Relaxed surfaces of PtAu5 (C2/m)

Miller indices refer to the conventional cell with roughly a = 9.7 Å, b = 2.9 Å, c = 8.3 Å, beta = 115.3°. A slab's termination, or an adsorbate's site, needn't be the most stable one. Unless it was free, the lattice is the bulk crystal's, which may come from another functional.

A (11-2) slab (20 Au and 4 Pt atoms), relaxed in r2SCAN:
24
Lattice="4.9875 0 0 0.0031 8.6496 0 0 0 21.4036" pbc="T T F"
Au 3.283 2.817 7.062
Au 0.802 4.244 7.073
Au 3.299 5.709 7.055
Au 0.821 7.204 7.115
Au 3.326 8.633 7.099
Pt 0.784 1.381 7.284
Au 2.469 1.394 9.537
Au 4.949 2.843 9.539
Au 2.467 4.285 9.491
Au 4.987 5.764 9.498
Au 2.514 7.19 9.504
Pt 4.968 8.599 9.55
Au 4.119 1.378 11.906
Au 1.652 2.857 11.913
Au 4.157 4.299 11.865
Au 1.65 5.748 11.867
Pt 4.141 7.193 11.853
Au 1.608 8.602 11.899
Pt 3.335 5.761 14.12
Au 0.82 1.433 14.348
Au 3.317 2.898 14.331
Au 0.836 4.325 14.342
Au 0.797 7.159 14.305
Au 3.301 8.588 14.288

A (11-2) slab with O added as an adsorbate (40 Au, 1 O and 8 Pt atoms), relaxed in r2SCAN with the first 24 atoms held:
49
Lattice="-9.9751 0 0 4.9844 -8.6496 0 0 0 21.4036" pbc="T T F"
Au -1.707 -5.832 5.812
Au 3.28 -5.832 5.812
Au -4.189 -4.406 5.823
Au 0.798 -4.406 5.823
Au -6.679 -2.941 5.805
Au -1.691 -2.941 5.805
Au -6.653 -0.017 5.849
Au -1.665 -0.017 5.849
Au -4.169 -1.446 5.865
Au 0.818 -1.446 5.865
Pt -4.207 -7.269 6.034
Pt 0.781 -7.269 6.034
Au -2.524 -4.364 8.241
Au 2.464 -4.364 8.241
Au -4.991 -2.885 8.248
Au -0.003 -2.885 8.248
Au -2.522 -7.256 8.287
Au 2.466 -7.256 8.287
Au -5.029 -5.807 8.289
Au -0.041 -5.807 8.289
Au -7.465 -1.46 8.254
Au -2.477 -1.46 8.254
Pt -5.01 -0.051 8.3
Pt -0.022 -0.051 8.3
Au 4.11 -7.284 10.636
Au 1.62 -5.82 10.639
Au -5.821 -4.389 10.623
Au -0.867 -4.372 10.643
Au -3.333 -2.947 10.641
Au 1.613 -2.926 10.576
Pt -5.836 -1.51 10.583
Pt -0.858 -1.472 10.628
Au -8.378 -0.066 10.629
Au -3.376 -0.095 10.622
Au -0.877 -7.316 10.656
Au -3.339 -5.806 10.699
Pt -6.742 -2.93 12.834
Pt -1.627 -2.836 12.917
Au 0.816 -4.377 13.039
Au -4.23 -1.526 13.009
Au 0.793 -1.506 13.035
Au -6.701 -0.167 13.02
Au -1.696 -0.068 13.034
Au -4.22 -7.266 13.055
Au 0.845 -7.324 13.082
Au -1.609 -6.043 13.121
Au 3.229 -5.837 13.08
Au -4.435 -4.335 13.224
O -2.451 -4.28 14.013

A (11-2) slab with O added as an adsorbate (40 Au, 1 O and 8 Pt atoms), relaxed in r2SCAN with the first 24 atoms held:
49
Lattice="-9.9751 0 0 4.9844 -8.6496 0 0 0 21.4036" pbc="T T F"
Au -1.707 -5.832 5.812
Au 3.28 -5.832 5.812
Au -4.189 -4.406 5.823
Au 0.798 -4.406 5.823
Au -6.679 -2.941 5.805
Au -1.691 -2.941 5.805
Au -6.653 -0.017 5.849
Au -1.665 -0.017 5.849
Au -4.169 -1.446 5.865
Au 0.818 -1.446 5.865
Pt -4.207 -7.269 6.034
Pt 0.781 -7.269 6.034
Au -2.524 -4.364 8.241
Au 2.464 -4.364 8.241
Au -4.991 -2.885 8.248
Au -0.003 -2.885 8.248
Au -2.522 -7.256 8.287
Au 2.466 -7.256 8.287
Au -5.029 -5.807 8.289
Au -0.041 -5.807 8.289
Au -7.465 -1.46 8.254
Au -2.477 -1.46 8.254
Pt -5.01 -0.051 8.3
Pt -0.022 -0.051 8.3
Au 4.117 -7.286 10.631
Au -5.822 -4.384 10.58
Au -0.857 -4.353 10.65
Au -3.352 -2.91 10.606
Au 1.614 -2.934 10.627
Pt -5.847 -1.473 10.582
Pt -0.881 -1.475 10.606
Au -8.371 -0.073 10.617
Au -3.399 -0.041 10.627
Au -0.879 -7.264 10.667
Au -3.31 -5.807 10.694
Au 1.619 -5.784 10.687
Pt -6.577 -2.941 12.827
Pt -1.729 -2.841 12.933
Au -4.203 -1.491 13.013
Au 0.778 -1.524 13.009
Au -6.704 -0.172 13.014
Au -1.717 -0.053 13.011
Au -4.219 -7.32 13.085
Au 0.828 -7.246 13.09
Au -6.592 -5.823 13.069
Au -4.158 -4.371 13.059
Au -1.761 -6.09 13.308
Au 1.101 -4.331 13.304
O -0.921 -4.247 14.036

A (11-2) slab with OH added as an adsorbate (40 Au, 1 H, 1 O and 8 Pt atoms), relaxed in r2SCAN with the first 24 atoms held:
50
Lattice="-9.9751 0 0 4.9844 -8.6496 0 0 0 21.4036" pbc="T T F"
Au -1.707 -5.832 5.812
Au 3.28 -5.832 5.812
Au -4.189 -4.406 5.823
Au 0.798 -4.406 5.823
Au -6.679 -2.941 5.805
Au -1.691 -2.941 5.805
Au -6.653 -0.017 5.849
Au -1.665 -0.017 5.849
Au -4.169 -1.446 5.865
Au 0.818 -1.446 5.865
Pt -4.207 -7.269 6.034
Pt 0.781 -7.269 6.034
Au -2.524 -4.364 8.241
Au 2.464 -4.364 8.241
Au -4.991 -2.885 8.248
Au -0.003 -2.885 8.248
Au -2.522 -7.256 8.287
Au 2.466 -7.256 8.287
Au -5.029 -5.807 8.289
Au -0.041 -5.807 8.289
Au -7.465 -1.46 8.254
Au -2.477 -1.46 8.254
Pt -5.01 -0.051 8.3
Pt -0.022 -0.051 8.3
Au -0.887 -7.281 10.644
Au 4.099 -7.292 10.639
Au 1.623 -5.805 10.645
Au -5.836 -4.361 10.6
Au -0.873 -4.341 10.641
Au -3.338 -2.915 10.636
Au 1.62 -2.915 10.603
Pt -5.848 -1.477 10.588
Pt -0.887 -1.497 10.625
Au -8.394 -0.065 10.631
Au -3.399 -0.067 10.641
Au -3.357 -5.809 10.655
Pt -6.675 -2.904 12.854
Pt -1.705 -2.9 12.984
Au -4.246 -1.493 13.039
Au 0.782 -1.51 13.023
Au -6.714 -0.081 13.019
Au -1.724 -0.047 13.019
Au -4.207 -7.245 13.086
Au 0.786 -7.235 13.085
Au -1.705 -5.816 13.06
Au 3.294 -5.776 13.059
Au -4.21 -4.354 13.069
Au 0.829 -4.361 13.053
O -1.613 -3.017 14.965
H -2.47 -2.741 15.315

A (11-2) slab with OH added as an adsorbate (40 Au, 1 H, 1 O and 8 Pt atoms), relaxed in r2SCAN with the first 24 atoms held:
50
Lattice="-9.9751 0 0 4.9844 -8.6496 0 0 0 21.4036" pbc="T T F"
Au -1.707 -5.832 5.812
Au 3.28 -5.832 5.812
Au -4.189 -4.406 5.823
Au 0.798 -4.406 5.823
Au -6.679 -2.941 5.805
Au -1.691 -2.941 5.805
Au -6.653 -0.017 5.849
Au -1.665 -0.017 5.849
Au -4.169 -1.446 5.865
Au 0.818 -1.446 5.865
Pt -4.207 -7.269 6.034
Pt 0.781 -7.269 6.034
Au -2.524 -4.364 8.241
Au 2.464 -4.364 8.241
Au -4.991 -2.885 8.248
Au -0.003 -2.885 8.248
Au -2.522 -7.256 8.287
Au 2.466 -7.256 8.287
Au -5.029 -5.807 8.289
Au -0.041 -5.807 8.289
Au -7.465 -1.46 8.254
Au -2.477 -1.46 8.254
Pt -5.01 -0.051 8.3
Pt -0.022 -0.051 8.3
Au 4.112 -7.317 10.637
Au 1.637 -5.833 10.64
Au -5.847 -4.379 10.583
Au -0.854 -4.381 10.636
Au -3.337 -2.937 10.625
Au 1.622 -2.92 10.592
Pt -5.84 -1.485 10.586
Pt -0.89 -1.515 10.65
Au -8.387 -0.087 10.632
Au -3.388 -0.087 10.639
Au -0.882 -7.293 10.668
Au -3.342 -5.822 10.676
Pt -6.658 -2.901 12.845
Pt -1.597 -2.896 12.921
Au -4.274 -4.381 12.998
Au 0.909 -4.377 13.018
Au -4.192 -1.538 13.034
Au -6.671 -0.11 13.031
Au -1.683 -0.092 13.037
Au -4.183 -7.278 13.075
Au 0.85 -7.29 13.101
Au -1.634 -5.915 13.097
Au 3.306 -5.837 13.069
Au 0.83 -1.52 13.06
O -1.875 -4.095 14.617
H -1.063 -4.049 15.137

A (11-2) slab with OH added as an adsorbate (40 Au, 1 H, 1 O and 8 Pt atoms), relaxed in r2SCAN with the first 24 atoms held:
50
Lattice="-9.9751 0 0 4.9844 -8.6496 0 0 0 21.4036" pbc="T T F"
Au -1.707 -5.832 5.812
Au 3.28 -5.832 5.812
Au -4.189 -4.406 5.823
Au 0.798 -4.406 5.823
Au -6.679 -2.941 5.805
Au -1.691 -2.941 5.805
Au -6.653 -0.017 5.849
Au -1.665 -0.017 5.849
Au -4.169 -1.446 5.865
Au 0.818 -1.446 5.865
Pt -4.207 -7.269 6.034
Pt 0.781 -7.269 6.034
Au -2.524 -4.364 8.241
Au 2.464 -4.364 8.241
Au -4.991 -2.885 8.248
Au -0.003 -2.885 8.248
Au -2.522 -7.256 8.287
Au 2.466 -7.256 8.287
Au -5.029 -5.807 8.289
Au -0.041 -5.807 8.289
Au -7.465 -1.46 8.254
Au -2.477 -1.46 8.254
Pt -5.01 -0.051 8.3
Pt -0.022 -0.051 8.3
Au -0.878 -7.313 10.644
Au 4.108 -7.28 10.638
Au 1.62 -5.818 10.643
Au -5.835 -4.383 10.624
Au -0.875 -4.375 10.642
Au -3.349 -2.951 10.641
Au 1.604 -2.92 10.578
Pt -5.843 -1.502 10.584
Pt -0.862 -1.466 10.628
Au -8.38 -0.062 10.63
Au -3.377 -0.091 10.626
Au -3.347 -5.795 10.722
Pt -6.758 -2.901 12.843
Pt -1.606 -2.776 12.851
Au 0.797 -4.355 13.033
Au -4.212 -1.525 13.004
Au -6.689 -0.157 13.037
Au 0.858 -7.323 13.107
Au -4.209 -7.243 13.063
Au -1.576 -6.046 13.068
Au 3.207 -5.819 13.096
Au 0.81 -1.478 13.055
Au -1.684 -0.03 13.053
Au -4.473 -4.334 13.196
O -2.434 -4.232 14.234
H -2.329 -4.084 15.181

A (11-2) slab with O2H added as an adsorbate (40 Au, 1 H, 2 O and 8 Pt atoms), relaxed in r2SCAN with the first 24 atoms held:
51
Lattice="-9.9751 0 0 4.9844 -8.6496 0 0 0 21.4036" pbc="T T F"
Au -1.707 -5.832 5.812
Au 3.28 -5.832 5.812
Au -4.189 -4.406 5.823
Au 0.798 -4.406 5.823
Au -6.679 -2.941 5.805
Au -1.691 -2.941 5.805
Au -6.653 -0.017 5.849
Au -1.665 -0.017 5.849
Au -4.169 -1.446 5.865
Au 0.818 -1.446 5.865
Pt -4.207 -7.269 6.034
Pt 0.781 -7.269 6.034
Au -2.524 -4.364 8.241
Au 2.464 -4.364 8.241
Au -4.991 -2.885 8.248
Au -0.003 -2.885 8.248
Au -2.522 -7.256 8.287
Au 2.466 -7.256 8.287
Au -5.029 -5.807 8.289
Au -0.041 -5.807 8.289
Au -7.465 -1.46 8.254
Au -2.477 -1.46 8.254
Pt -5.01 -0.051 8.3
Pt -0.022 -0.051 8.3
Au -0.886 -7.276 10.643
Au 4.104 -7.281 10.634
Au 1.623 -5.798 10.647
Au -5.838 -4.354 10.598
Au -0.87 -4.338 10.635
Au -3.336 -2.911 10.646
Au 1.62 -2.909 10.603
Pt -5.848 -1.473 10.592
Pt -0.885 -1.488 10.63
Au -8.391 -0.058 10.633
Au -3.399 -0.061 10.644
Au -3.354 -5.805 10.651
Pt -6.676 -2.9 12.853
Pt -1.678 -2.897 12.985
Au -4.25 -1.483 13.035
Au 0.79 -1.494 13.026
Au -6.715 -0.067 13.023
Au -1.719 -0.032 13.003
Au -4.206 -7.233 13.093
Au 0.779 -7.222 13.082
Au -1.711 -5.794 13.066
Au 3.28 -5.769 13.061
Au -4.218 -4.356 13.055
Au 0.821 -4.347 13.064
O -1.654 -2.895 14.981
O -2.842 -2.323 15.521
H -3.394 -3.109 15.675
